Relaxed point defects in CsZn3CdGa3Al2Se9Te3 (P1)

Each is one defect in a periodic cell, named by the atoms that it adds and removes. Nearby atoms may have rearranged, and its site needn't be the most stable one. Unless it was free, the lattice is the bulk crystal's, which may come from another functional.

Cd in place of one Ga atom (Al6Cd4Cs3Ga8Se27Te9Zn9, charge -1), loosely relaxed in r2SCAN+rVV10:
66
Lattice="-5.4308 4.8465 7.7664 6.2613 -3.6694 7.821 8.8824 12.1461 -7.8346" pbc="T T T"
Ga 7.906 9.012 -4.371
Zn 6.221 14.066 -2.658
Se 8.737 10.219 -2.414
Se 5.351 11.891 -1.819
Al 10.527 8.877 -1.582
Se 4.624 5.251 -1.357
Se 9.575 6.911 -0.691
Ga 3.466 12.336 -0.401
Cs 6.193 8.394 -0.132
Cd 2.694 5.6 0.423
Te 2.746 10.002 0.546
Te 11.68 10.002 0.533
Te 1.505 3.173 0.945
Te 7.836 11.634 1.046
Te 7.187 5.154 1.729
Te 4.445 13.651 1.671
Ga 0.813 10.469 2.333
Ga 9.774 10.489 2.338
Cd 3.56 1.979 2.4
Se 12.575 6.848 2.505
Se 3.667 6.882 2.499
Se 2.526 -0.362 2.897
Al -0.041 3.605 2.943
Se -0.081 8.325 2.877
Se 8.88 8.335 2.871
Al 8.897 3.595 3.042
Al 6.168 12.102 2.999
Se -0.929 1.491 3.54
Ga 5.235 5.377 3.497
Se 5.301 9.976 3.515
Se 8.019 1.483 3.603
Zn 1.725 7.135 3.998
Zn 10.654 7.148 4.029
Se 1.642 11.739 4.21
Se 10.576 11.745 4.232
Se 4.404 3.372 4.441
Zn 0.941 0.233 4.593
Zn -1.783 8.797 4.593
Zn 7.195 8.807 4.593
Se 0.868 4.89 4.748
Se 9.814 4.909 4.831
Se 7.049 13.357 4.833
Zn 3.541 10.389 5.141
Zn 6.25 1.945 5.234
Se -2.822 6.615 5.334
Se 6.165 6.666 5.376
Se 5.368 -0.263 5.98
Se 2.705 8.23 5.956
Al 7.878 5.245 6.227
Al -1.034 5.254 6.169
Se 1.869 1.586 6.412
Se 8.127 10.113 6.428
Se -2.037 3.306 7.077
Se 6.957 3.294 7.152
Ga 3.52 0.209 7.416
Ga 0.815 8.648 7.376
Cs 3.538 4.742 7.668
Cs 9.734 13.253 7.665
Cd -0.019 2.006 8.197
Te 0.169 6.299 8.248
Cd 6.176 10.455 8.168
Te 5.145 7.956 8.863
Te 4.465 1.526 9.52
Se 0.896 3.226 10.328
Ga 2.507 1.73 11.239
Zn -1.08 3.488 11.819

Cd in place of one Al atom (Al5Cd4Cs3Ga9Se27Te9Zn9, charge -1), loosely relaxed in r2SCAN+rVV10:
66
Lattice="-5.4308 4.8465 7.7664 6.2613 -3.6694 7.821 8.8824 12.1461 -7.8346" pbc="T T T"
Ga 7.903 9.006 -4.372
Zn 6.248 14.029 -2.678
Se 8.775 10.219 -2.439
Se 5.334 11.869 -1.798
Al 10.548 8.891 -1.571
Se 4.632 5.269 -1.38
Se 9.591 6.931 -0.674
Ga 6.228 3.84 -0.356
Ga 3.461 12.344 -0.4
Cs 6.192 8.415 -0.138
Cd 2.689 5.602 0.395
Te 2.725 10.004 0.541
Te 11.686 10.019 0.542
Te 1.728 3.069 0.896
Te 7.84 11.63 1.049
Te 7.197 5.173 1.741
Te 4.452 13.679 1.679
Ga 3.547 2.004 2.34
Ga 0.808 10.462 2.347
Ga 9.779 10.49 2.349
Se 12.536 6.791 2.497
Se 3.628 6.876 2.503
Se 2.659 -0.154 2.913
Se -0.055 8.313 2.895
Se 8.875 8.332 2.876
Cd -0.031 3.605 2.995
Al 8.897 3.585 3.043
Al 6.169 12.106 2.993
Ga 5.206 5.365 3.444
Se -1.026 1.273 3.507
Se 5.284 9.986 3.533
Se 8.029 1.465 3.586
Zn 10.644 7.142 4.04
Zn 1.722 7.143 4.085
Se 1.64 11.74 4.217
Se 10.605 11.75 4.221
Se 4.379 3.247 4.258
Zn 0.881 0.272 4.579
Zn -1.777 8.773 4.589
Zn 7.17 8.777 4.583
Se 9.8 4.898 4.837
Se 7.048 13.403 4.803
Se 0.97 4.991 4.978
Zn 6.266 1.899 5.211
Zn 3.533 10.413 5.173
Se -2.813 6.602 5.313
Se 6.115 6.614 5.36
Se 5.388 -0.26 6.042
Se 2.71 8.265 6.025
Al 7.86 5.233 6.221
Al -1.029 5.272 6.207
Se 1.842 1.596 6.381
Se 8.106 10.092 6.413
Se -2.042 3.302 7.062
Se 6.92 3.276 7.121
Ga 3.488 0.25 7.429
Cs 3.495 4.763 7.613
Cs 9.71 13.256 7.649
Cd -0.027 2.008 8.184
Cd 6.16 10.411 8.159
Te 0.085 6.355 8.378
Te 5.132 7.919 8.862
Te 4.429 1.655 9.42
Se 0.899 3.215 10.319
Ga 2.55 1.722 11.191
Zn -1.005 3.517 11.839

Zn in place of one Se atom (Al6Cd3Cs3Ga9Se26Te9Zn10, charge +2), loosely relaxed in r2SCAN+rVV10:
66
Lattice="-5.4308 4.8465 7.7664 6.2613 -3.6694 7.821 8.8824 12.1461 -7.8346" pbc="T T T"
Ga 7.951 9.026 -4.379
Zn 6.197 14.054 -2.623
Se 8.849 10.254 -2.472
Se 5.427 11.819 -1.814
Al 10.603 8.88 -1.614
Se 4.643 5.273 -1.426
Se 9.663 6.908 -0.702
Cs 6.357 8.451 -0.394
Ga 3.604 12.249 -0.351
Ga 6.2 3.829 -0.317
Cd 2.474 5.399 -0.068
Te 11.715 9.993 0.527
Te 2.764 9.839 0.639
Te 7.867 11.568 1.023
Te 1.578 3.139 1.121
Te 7.251 5.232 1.659
Te 4.504 13.627 1.697
Ga 0.785 10.499 2.338
Ga 9.806 10.455 2.341
Ga 3.539 2.036 2.408
Se 12.616 6.845 2.504
Zn 4.197 7.835 2.608
Se -0.166 8.34 2.793
Se 2.67 -0.132 2.913
Se 8.919 8.285 2.856
Al 6.209 12.059 2.946
Al -0.137 3.632 3.033
Al 8.904 3.602 3.018
Ga 5.225 5.614 3.307
Se -0.949 1.489 3.565
Se 7.958 1.512 3.554
Se 5.345 9.876 3.643
Zn 10.697 7.127 4.028
Se 4.341 3.487 4.165
Se 1.677 11.732 4.189
Se 10.562 11.718 4.245
Zn 1.171 7.23 4.362
Zn -1.885 8.78 4.54
Zn 0.96 0.318 4.605
Zn 7.333 8.668 4.652
Se 9.82 4.878 4.827
Se 7.099 13.334 4.771
Se 0.79 4.896 4.875
Zn 6.134 1.984 5.118
Zn 3.505 10.403 5.205
Se -2.889 6.632 5.371
Se 6.156 6.609 5.385
Se 2.654 8.189 5.95
Se 5.387 -0.198 5.996
Al 7.888 5.18 6.202
Al -1.172 5.237 6.266
Se 1.89 1.633 6.425
Se 8.205 9.965 6.488
Se -2.092 3.264 7.146
Se 6.801 3.293 7.102
Ga 3.506 0.209 7.419
Cs 9.694 13.222 7.637
Cs 3.431 4.748 7.659
Cd -0.03 1.968 8.202
Cd 6.24 10.434 8.183
Te 0.005 6.365 8.371
Te 5.135 7.945 8.826
Te 4.454 1.532 9.539
Se 0.916 3.217 10.305
Ga 2.482 1.705 11.262
Zn -0.996 3.489 11.825

Zn in place of one Se atom (Al6Cd3Cs3Ga9Se26Te9Zn10, charge -2), relaxed in r2SCAN+rVV10:
66
Lattice="-5.4308 4.8465 7.7664 6.2613 -3.6694 7.821 8.8824 12.1461 -7.8346" pbc="T T T"
Ga 7.928 8.979 -4.38
Zn 6.221 14.03 -2.669
Se 8.81 10.256 -2.468
Se 5.362 11.871 -1.815
Al 10.562 8.879 -1.61
Se 4.706 5.137 -1.524
Se 9.625 6.925 -0.704
Ga 3.425 12.237 -0.378
Ga 6.248 3.871 -0.232
Cs 6.268 8.291 -0.246
Cd 3.032 6.026 0.294
Te 11.684 9.989 0.53
Te 2.854 9.83 0.643
Te 1.73 3.388 1.048
Te 7.805 11.54 1.038
Te 4.477 13.613 1.681
Te 7.184 5.18 1.845
Ga 0.806 10.412 2.289
Ga 9.762 10.436 2.347
Ga 3.519 2.05 2.371
Zn 3.375 7.296 2.416
Se 12.604 6.844 2.525
Se -0.241 8.328 2.804
Se 2.628 -0.147 2.858
Se 8.893 8.296 2.921
Al 8.882 3.602 3.041
Al 0.034 3.702 2.99
Al 6.128 11.998 2.992
Ga 4.923 5.665 3.411
Se 7.966 1.477 3.532
Se -0.889 1.567 3.51
Se 5.295 9.857 3.587
Zn 1.699 7.422 4.034
Zn 10.667 7.073 4.062
Se 4.347 3.266 4.228
Se 1.676 11.698 4.186
Se 10.587 11.717 4.215
Zn -1.88 8.759 4.523
Zn 0.947 0.299 4.573
Zn 7.226 8.729 4.706
Se 0.83 5.038 4.8
Se 7.049 13.368 4.754
Se 9.834 4.85 4.872
Zn 6.193 1.942 5.126
Zn 3.51 10.316 5.204
Se -2.897 6.583 5.342
Se 6.222 6.658 5.513
Se 5.38 -0.294 5.994
Se 2.664 8.212 6.127
Al -1.085 5.262 6.2
Al 7.882 5.19 6.269
Se 1.868 1.583 6.434
Se 8.179 10.152 6.444
Se 6.901 3.205 7.055
Se -2.05 3.274 7.076
Ga 3.53 0.198 7.422
Cs 3.548 4.802 7.548
Cs -5.358 4.871 7.738
Cd -0.064 1.922 8.192
Cd 6.212 10.446 8.171
Te 0.015 6.334 8.357
Te 5.158 7.984 8.881
Te 4.494 1.541 9.498
Se 0.907 3.178 10.282
Ga 2.525 1.694 11.221
Zn -1.031 3.5 11.79

Zn in place of one Se atom (Al6Cd3Cs3Ga9Se26Te9Zn10, charge -4), loosely relaxed in r2SCAN+rVV10:
66
Lattice="-5.4308 4.8465 7.7664 6.2613 -3.6694 7.821 8.8824 12.1461 -7.8346" pbc="T T T"
Ga 7.941 8.936 -4.414
Zn 6.193 13.986 -2.625
Se 8.821 10.255 -2.492
Se 5.406 11.886 -1.789
Al 10.574 8.898 -1.628
Se 4.607 5.194 -1.404
Se 9.641 6.953 -0.692
Ga 3.004 11.827 -0.717
Ga 6.273 3.903 -0.293
Cs 6.342 8.306 -0.232
Cs 3.447 16.855 -0.037
Cd 2.721 5.671 0.451
Te 11.689 10.034 0.511
Te 1.538 3.079 0.966
Te 3.081 9.283 1.091
Te 7.817 11.583 1.063
Te 4.331 13.41 1.567
Te 7.283 5.173 1.801
Ga 3.508 2.08 2.348
Ga 0.949 10.349 2.277
Zn 3.362 7.039 2.412
Ga 9.761 10.453 2.355
Se 12.617 6.823 2.501
Se -0.298 8.336 2.826
Se 2.627 -0.129 2.865
Al -0.043 3.633 2.956
Se 8.919 8.325 2.966
Al 6.082 12.097 2.98
Al 8.971 3.649 3.099
Ga 5.148 5.896 3.424
Se -0.944 1.524 3.527
Se 7.985 1.538 3.553
Se 5.359 9.961 3.662
Zn 1.578 7.159 3.902
Se 4.353 3.462 4.101
Zn 10.759 7.127 4.095
Se 10.621 11.754 4.193
Se 1.64 11.707 4.251
Zn 0.931 0.296 4.572
Zn -1.847 8.831 4.57
Se 7.061 13.459 4.73
Se 0.744 4.909 4.814
Zn 7.263 8.863 4.776
Se 9.906 4.914 4.921
Zn 6.174 2.127 5.078
Zn 3.501 10.351 5.196
Se -2.915 6.608 5.335
Se 6.369 6.712 5.584
Se 5.381 -0.15 5.936
Se 2.593 8.192 5.964
Al -1.155 5.239 6.211
Se 1.857 1.633 6.412
Se 8.202 10.4 6.371
Al 8.107 5.376 6.525
Se 6.929 3.32 7.017
Se -2.115 3.277 7.118
Ga 3.522 0.236 7.382
Cs 3.612 4.901 7.484
Cd 6.276 10.451 8.095
Cd -0.082 1.957 8.18
Te 0.003 6.36 8.315
Te 5.243 8.012 8.934
Te 4.503 1.57 9.459
Se 0.926 3.213 10.264
Ga 2.542 1.723 11.204
Zn -1.021 3.552 11.781

Zn in place of one Se atom (Al6Cd3Cs3Ga9Se26Te9Zn10, charge +1, atomic moments summing to 0.6 μB), loosely relaxed in r2SCAN+rVV10:
66
Lattice="-5.4308 4.8465 7.7664 6.2613 -3.6694 7.821 8.8824 12.1461 -7.8346" pbc="T T T"
Ga 7.93 9.017 -4.385
Zn 6.216 14.06 -2.646
Se 8.822 10.259 -2.474
Se 5.404 11.855 -1.821
Al 10.576 8.886 -1.617
Se 4.652 5.295 -1.361
Se 9.632 6.922 -0.713
Ga 3.534 12.281 -0.394
Ga 6.238 3.84 -0.308
Cs 6.317 8.436 -0.297
Cd 2.554 5.512 0.107
Te 11.697 9.99 0.533
Te 2.756 9.902 0.582
Te 7.845 11.579 1.033
Te 1.644 3.159 1.135
Te 7.289 5.211 1.68
Te 4.484 13.617 1.683
Ga 0.789 10.496 2.304
Ga 9.782 10.459 2.345
Ga 3.575 2.005 2.437
Se 12.605 6.854 2.501
Zn 3.679 7.51 2.802
Se -0.221 8.386 2.823
Se 2.673 -0.158 2.913
Se 8.896 8.299 2.872
Al -0.08 3.646 3.039
Al 8.92 3.602 3.031
Al 6.145 11.994 2.955
Ga 5.231 5.538 3.312
Se -0.921 1.504 3.545
Se 5.264 9.812 3.547
Se 7.982 1.509 3.573
Zn 10.684 7.137 4.027
Zn 1.466 7.269 4.069
Se 4.391 3.388 4.219
Se 1.667 11.727 4.182
Se 10.587 11.735 4.228
Zn 0.963 0.307 4.609
Zn 7.24 8.704 4.627
Zn -1.86 8.822 4.598
Se 9.83 4.887 4.837
Se 0.844 4.971 4.815
Se 7.056 13.315 4.755
Zn 6.193 1.941 5.164
Zn 3.522 10.388 5.184
Se -2.865 6.641 5.366
Se 6.144 6.609 5.389
Se 5.399 -0.25 6.012
Se 2.652 8.202 5.97
Al 7.885 5.214 6.201
Al -1.105 5.273 6.22
Se 1.895 1.619 6.434
Se 8.163 10.028 6.438
Se -2.046 3.298 7.1
Se 6.845 3.297 7.123
Ga 3.517 0.197 7.425
Cs 3.462 4.758 7.641
Cs 9.72 13.247 7.638
Cd -0.035 1.966 8.202
Cd 6.219 10.457 8.167
Te 0.024 6.369 8.365
Te 5.136 7.972 8.823
Te 4.486 1.524 9.524
Se 0.924 3.214 10.303
Ga 2.519 1.722 11.25
Zn -0.994 3.458 11.828

Zn in place of one Se atom (Al6Cd3Cs3Ga9Se26Te9Zn10, charge -1, atomic moments summing to 0.5 μB), relaxed in r2SCAN+rVV10:
66
Lattice="-5.4308 4.8465 7.7664 6.2613 -3.6694 7.821 8.8824 12.1461 -7.8346" pbc="T T T"
Ga 7.915 8.99 -4.377
Zn 6.214 14.029 -2.652
Se 8.814 10.253 -2.471
Se 5.383 11.85 -1.806
Al 10.574 8.884 -1.619
Se 4.576 5.237 -1.34
Se 9.63 6.917 -0.736
Ga 3.491 12.256 -0.363
Ga 6.225 3.873 -0.294
Cs 6.275 8.319 -0.212
Cd 2.677 5.895 0.444
Te 11.692 9.997 0.526
Te 2.834 9.877 0.626
Te 7.828 11.563 1.03
Te 1.661 3.26 1.054
Te 7.321 5.16 1.738
Te 4.483 13.622 1.701
Ga 0.808 10.438 2.29
Ga 9.776 10.453 2.34
Ga 3.55 2.064 2.382
Se 12.602 6.848 2.509
Zn 3.464 7.027 2.593
Se -0.302 8.39 2.826
Se 2.655 -0.124 2.878
Se 8.905 8.305 2.897
Al -0.032 3.645 2.993
Al 8.94 3.578 3.038
Al 6.157 12.009 2.988
Ga 5.249 5.647 3.395
Se -0.92 1.514 3.525
Se 7.97 1.493 3.555
Se 5.307 9.867 3.566
Zn 1.509 7.286 3.947
Zn 10.679 7.102 4.046
Se 4.404 3.356 4.19
Se 1.657 11.706 4.186
Se 10.596 11.726 4.216
Zn 0.953 0.299 4.582
Zn -1.879 8.842 4.623
Zn 7.253 8.765 4.669
Se 0.802 4.983 4.793
Se 7.066 13.374 4.754
Se 9.861 4.862 4.855
Zn 6.18 1.951 5.131
Zn 3.512 10.33 5.166
Se -2.888 6.611 5.351
Se 6.267 6.673 5.488
Se 5.396 -0.264 5.997
Se 2.587 8.2 5.965
Al -1.11 5.265 6.211
Al 7.923 5.203 6.255
Se 1.886 1.608 6.417
Se 8.199 10.106 6.466
Se -2.051 3.274 7.09
Se 6.825 3.283 7.056
Ga 3.527 0.204 7.412
Cs 3.494 4.813 7.546
Cs -5.384 4.822 7.704
Cd -0.037 1.946 8.189
Cd 6.21 10.458 8.162
Te 0.026 6.354 8.348
Te 5.176 7.972 8.834
Te 4.488 1.53 9.503
Se 0.925 3.207 10.282
Ga 2.525 1.715 11.232
Zn -1.006 3.507 11.794

Zn in place of one Se atom (Al6Cd3Cs3Ga9Se26Te9Zn10, charge -3, atomic moments summing to 0.5 μB), loosely relaxed in r2SCAN+rVV10:
66
Lattice="-5.4308 4.8465 7.7664 6.2613 -3.6694 7.821 8.8824 12.1461 -7.8346" pbc="T T T"
Ga 7.968 8.909 -4.435
Zn 6.175 13.997 -2.612
Se 8.832 10.219 -2.502
Se 5.397 11.838 -1.847
Al 10.601 8.879 -1.641
Se 4.378 5.251 -0.993
Se 9.688 6.911 -0.719
Ga 6.229 3.887 -0.363
Cs 6.353 8.328 -0.221
Cs 3.464 16.814 -0.069
Te 11.708 10.028 0.498
Cd 2.168 5.875 0.934
Te 1.532 3.091 1.005
Te 7.852 11.601 1.034
Te 3.031 9.36 1.102
Te 4.333 13.395 1.533
Te 7.404 5.124 1.709
Ga 3.537 2.091 2.337
Ga 9.786 10.466 2.335
Se 12.653 6.787 2.441
Ga 0.92 10.298 2.391
Zn 3.581 7.249 2.58
Se 2.669 -0.106 2.891
Se 8.94 8.319 2.895
Al 6.124 12.151 2.946
Al -0.1 3.534 2.982
Se -0.387 8.375 2.988
Al 9.03 3.604 3.097
Ga 5.309 5.783 3.263
Se -0.981 1.432 3.548
Se 8.003 1.545 3.622
Se 5.369 10.017 3.616
Zn 1.476 6.966 3.69
Zn 10.781 7.089 3.985
Se 4.398 3.51 4.069
Se 10.623 11.757 4.196
Se 1.625 11.698 4.279
Zn 0.939 0.274 4.584
Zn 7.236 8.855 4.651
Se 7.102 13.464 4.728
Se 0.728 4.829 4.814
Zn -1.856 8.968 4.819
Se 9.934 4.915 4.888
Zn 6.208 2.188 5.135
Zn 3.51 10.33 5.173
Se -2.908 6.613 5.387
Se 6.273 6.709 5.391
Se 2.497 8.165 5.788
Se 5.418 -0.089 5.959
Al -1.159 5.229 6.231
Se 1.878 1.633 6.401
Al 8.136 5.57 6.431
Se 8.245 10.246 6.354
Ga 9.298 8.039 6.832
Se 6.883 3.53 7.014
Se -2.097 3.255 7.131
Ga 3.534 0.241 7.386
Cs 3.539 4.893 7.492
Cd 6.297 10.385 8.07
Cd -0.037 1.976 8.193
Te 0.028 6.343 8.327
Te 5.294 7.923 8.904
Te 4.507 1.538 9.496
Se 0.957 3.243 10.274
Ga 2.549 1.752 11.245
Zn -0.969 3.584 11.812

Zn in place of one Te atom (Al6Cd3Cs3Ga9Se27Te8Zn10, charge +2), relaxed in r2SCAN+rVV10:
66
Lattice="-5.4308 4.8465 7.7664 6.2613 -3.6694 7.821 8.8824 12.1461 -7.8346" pbc="T T T"
Ga 7.908 9.001 -4.409
Zn 6.184 14.021 -2.714
Se 8.786 10.209 -2.459
Se 5.381 11.854 -1.858
Al 10.564 8.851 -1.628
Se 4.644 5.218 -1.517
Se 9.602 6.889 -0.73
Ga 3.499 12.339 -0.455
Ga 6.206 3.835 -0.358
Cs 6.253 8.442 -0.262
Cd 2.763 5.963 -0.004
Te 11.688 9.945 0.523
Te 2.732 9.977 0.497
Te 7.824 11.595 1
Te 4.448 13.652 1.649
Te 7.222 5.212 1.661
Ga 9.75 10.449 2.289
Ga 0.817 10.49 2.289
Ga 3.351 2.021 2.479
Se 3.395 6.46 2.53
Se 12.58 6.837 2.481
Zn 2.352 4.277 2.727
Se -0.109 8.315 2.776
Se 8.878 8.291 2.838
Se 2.628 -0.175 2.868
Al 6.139 12.05 2.94
Al 8.933 3.598 2.989
Al -0.109 3.553 3.151
Se -0.877 1.403 3.496
Se 7.992 1.486 3.491
Ga 5.379 5.31 3.469
Se 5.253 9.908 3.462
Zn 10.664 7.131 3.997
Zn 1.503 7.235 4.152
Se 1.64 11.721 4.18
Se 10.585 11.717 4.175
Se 4.428 3.253 4.344
Zn -1.844 8.747 4.454
Zn 7.195 8.822 4.529
Zn 0.96 0.19 4.651
Se 7.056 13.382 4.724
Se 9.768 4.89 4.815
Se 0.775 4.927 4.954
Zn 3.541 10.387 5.118
Zn 6.325 1.779 5.207
Se -2.905 6.631 5.308
Se 6.071 6.664 5.336
Se 5.453 -0.347 6.023
Se 2.662 8.192 6.007
Al 7.827 5.281 6.175
Al -1.252 5.247 6.284
Se 1.949 1.564 6.406
Se 8.143 10.092 6.372
Se -2.081 3.214 7.075
Se 6.805 3.303 7.07
Ga 3.547 0.119 7.411
Cs 3.386 4.763 7.761
Cd -0.01 1.928 8.144
Cd 6.218 10.458 8.128
Te -0.2 6.453 8.4
Te 5.154 7.953 8.804
Te 4.617 1.442 9.497
Se 0.975 3.192 10.225
Ga 2.551 1.669 11.19
Zn -0.935 3.459 11.77
Cs 0.858 1.153 15.48

Zn in place of one Te atom (Al6Cd3Cs3Ga9Se27Te8Zn10, charge -2), relaxed in r2SCAN+rVV10:
66
Lattice="-5.4308 4.8465 7.7664 6.2613 -3.6694 7.821 8.8824 12.1461 -7.8346" pbc="T T T"
Ga 7.896 9.005 -4.388
Zn 6.194 14.029 -2.725
Se 8.744 10.221 -2.437
Se 5.326 11.861 -1.857
Al 10.541 8.887 -1.603
Se 4.677 5.261 -1.375
Se 9.598 6.921 -0.711
Ga 3.476 12.354 -0.413
Cs 6.178 8.349 -0.121
Cd 2.737 5.561 0.363
Te 11.68 10.003 0.52
Te 2.748 10.026 0.562
Te 7.825 11.621 1.006
Te 1.759 3.069 1.107
Te 4.458 13.695 1.669
Te 7.236 5.223 1.787
Ga 0.797 10.461 2.349
Ga 9.762 10.492 2.321
Ga 3.89 1.876 2.426
Se 3.653 6.846 2.502
Se 12.555 6.835 2.493
Al 0.027 3.582 2.941
Se -0.076 8.321 2.899
Se 8.876 8.334 2.855
Se 2.599 -0.164 2.983
Al 6.179 12.108 2.97
Al 8.874 3.625 3.06
Se -0.933 1.474 3.485
Ga 5.241 5.34 3.478
Se 5.316 9.986 3.501
Se 7.99 1.503 3.589
Zn 1.743 7.131 4.049
Zn 10.613 7.093 4.018
Se 1.655 11.74 4.212
Se 10.589 11.783 4.162
Se 4.328 3.326 4.432
Zn 0.905 0.273 4.623
Zn -1.795 8.811 4.627
Zn 7.179 8.762 4.584
Se 0.843 4.878 4.751
Se 7.056 13.398 4.785
Se 9.824 4.881 4.878
Zn 3.549 10.368 5.138
Zn 6.237 1.978 5.236
Se -2.81 6.588 5.294
Se 6.141 6.632 5.399
Se 5.426 -0.264 6.01
Se 2.721 8.262 5.968
Al -1.008 5.238 6.302
Al 7.875 5.239 6.252
Se 1.862 1.588 6.446
Se 8.126 10.11 6.399
Se -2.104 3.217 7.01
Se 6.948 3.288 7.18
Ga 3.541 0.208 7.407
Ga 0.774 8.467 7.497
Cs 3.283 4.869 7.66
Cd 6.176 10.432 8.148
Cd -0.086 2.018 8.176
Zn -0.278 6.481 8.221
Te 5.13 7.953 8.881
Te 4.521 1.516 9.48
Se 0.894 3.285 10.242
Ga 2.541 1.791 11.186
Zn -1.022 3.538 11.81
Cs 0.898 1.164 15.454

Zn in place of one Te atom (Al6Cd3Cs3Ga9Se27Te8Zn10, charge -4), loosely relaxed in r2SCAN+rVV10:
66
Lattice="-5.4308 4.8465 7.7664 6.2613 -3.6694 7.821 8.8824 12.1461 -7.8346" pbc="T T T"
Ga 7.949 9.139 -4.267
Se 7.081 7.156 -3.397
Zn 6.186 14.088 -2.707
Se 8.892 10.381 -2.382
Se 5.379 11.893 -1.838
Se 4.54 5.12 -1.572
Al 10.617 9.003 -1.46
Se 9.699 6.979 -0.612
Ga 3.471 12.291 -0.434
Cs 6.19 8.437 -0.15
Cd 2.675 5.556 0.267
Te 2.74 9.977 0.434
Te 11.748 10.256 0.576
Te 7.837 11.651 1.092
Te 1.604 3.164 1.159
Te 7.186 5.132 1.613
Te 4.431 13.674 1.677
Ga 3.572 2.011 2.31
Se 3.561 6.85 2.416
Ga 9.821 10.499 2.365
Se 12.613 6.916 2.488
Se -0.566 7.504 2.597
Ga 0.859 9.965 2.741
Se 2.615 -0.114 2.881
Al 8.954 3.534 2.899
Se 8.87 8.336 2.87
Al 6.155 12.145 3.018
Al -0.154 3.731 3.091
Ga 5.2 5.372 3.342
Se 8.048 1.441 3.49
Se -0.88 1.494 3.592
Se 5.245 10.038 3.581
Zn 1.478 7.032 3.888
Zn 10.682 7.164 4.002
Se 4.426 3.258 4.214
Se 10.528 11.736 4.27
Zn -1.88 8.463 4.446
Zn 7.165 8.817 4.574
Zn 1.012 0.403 4.667
Se 9.789 4.898 4.692
Se 7.037 13.462 4.813
Se 0.947 4.852 4.994
Zn 6.315 1.847 5.123
Zn 3.45 10.565 5.198
Se 6.118 6.606 5.262
Se -2.957 6.538 5.524
Se 2.588 8.268 5.784
Se 5.393 -0.224 5.987
Al 7.907 5.256 6.135
Al -1.099 5.23 6.206
Se 8.102 10.084 6.438
Se 1.936 1.682 6.451
Se 6.948 3.277 7.003
Se -2.056 3.256 7.102
Ga 0.761 8.638 7.279
Cs 9.677 13.311 7.645
Ga 3.846 0.738 7.688
Cs 3.518 4.684 7.692
Cd 0.035 2.028 8.203
Te 0.098 6.328 8.33
Cd 6.192 10.332 8.264
Te 5.264 7.809 8.895
Zn 4.664 1.584 9.783
Se 0.849 3.234 10.352
Ga 2.698 1.695 11.092
Zn -1.032 3.585 11.812

Zn in place of one Te atom (Al6Cd3Cs3Ga9Se27Te8Zn10, charge +1, atomic moments summing to 0.6 μB), relaxed in r2SCAN+rVV10:
66
Lattice="-5.4308 4.8465 7.7664 6.2613 -3.6694 7.821 8.8824 12.1461 -7.8346" pbc="T T T"
Ga 7.904 9.016 -4.409
Zn 6.201 14.048 -2.713
Se 8.792 10.255 -2.489
Se 5.375 11.869 -1.853
Al 10.542 8.879 -1.621
Se 4.732 5.169 -1.514
Se 9.593 6.903 -0.729
Ga 3.496 12.342 -0.444
Cs 6.275 8.446 -0.233
Cd 2.866 6.019 -0.061
Te 2.745 9.975 0.51
Te 11.656 9.973 0.535
Te 7.819 11.606 1.016
Te 7.202 5.169 1.699
Te 4.45 13.662 1.654
Zn 2.213 4.132 2.233
Ga 0.823 10.474 2.306
Ga 9.739 10.463 2.324
Ga 3.479 2.07 2.37
Se 3.362 6.33 2.517
Se 12.571 6.849 2.478
Se -0.079 8.297 2.787
Se 2.655 -0.121 2.863
Se 8.868 8.295 2.852
Al 8.932 3.582 3.015
Al -0.094 3.664 3.042
Al 6.139 12.062 2.958
Se -0.905 1.501 3.469
Se 8.04 1.459 3.541
Ga 5.319 5.211 3.499
Se 5.258 9.916 3.471
Zn 10.662 7.139 4.005
Zn 1.518 7.133 4.143
Se 1.646 11.735 4.183
Se 10.557 11.724 4.215
Se 4.445 3.167 4.392
Zn -1.804 8.701 4.484
Zn 7.179 8.797 4.55
Zn 0.948 0.283 4.577
Se 7.038 13.394 4.748
Se 9.782 4.892 4.829
Se 0.741 4.91 4.955
Zn 3.536 10.385 5.122
Zn 6.32 1.781 5.214
Se 6.074 6.629 5.323
Se -2.909 6.633 5.37
Se 2.703 8.185 5.962
Se 5.424 -0.337 6.074
Al 7.83 5.271 6.187
Al -1.208 5.242 6.292
Se 1.891 1.587 6.413
Se 8.127 10.086 6.385
Se -2.114 3.231 7.093
Se 6.862 3.282 7.1
Ga 3.5 0.166 7.427
Ga 0.839 8.603 7.42
Cs 3.441 4.75 7.686
Cs -5.394 4.878 7.728
Cd 6.198 10.455 8.138
Cd -0.041 1.968 8.175
Te -0.016 6.339 8.388
Te 5.154 7.945 8.827
Te 4.478 1.519 9.512
Se 0.92 3.213 10.283
Ga 2.496 1.698 11.242
Zn -0.993 3.509 11.807
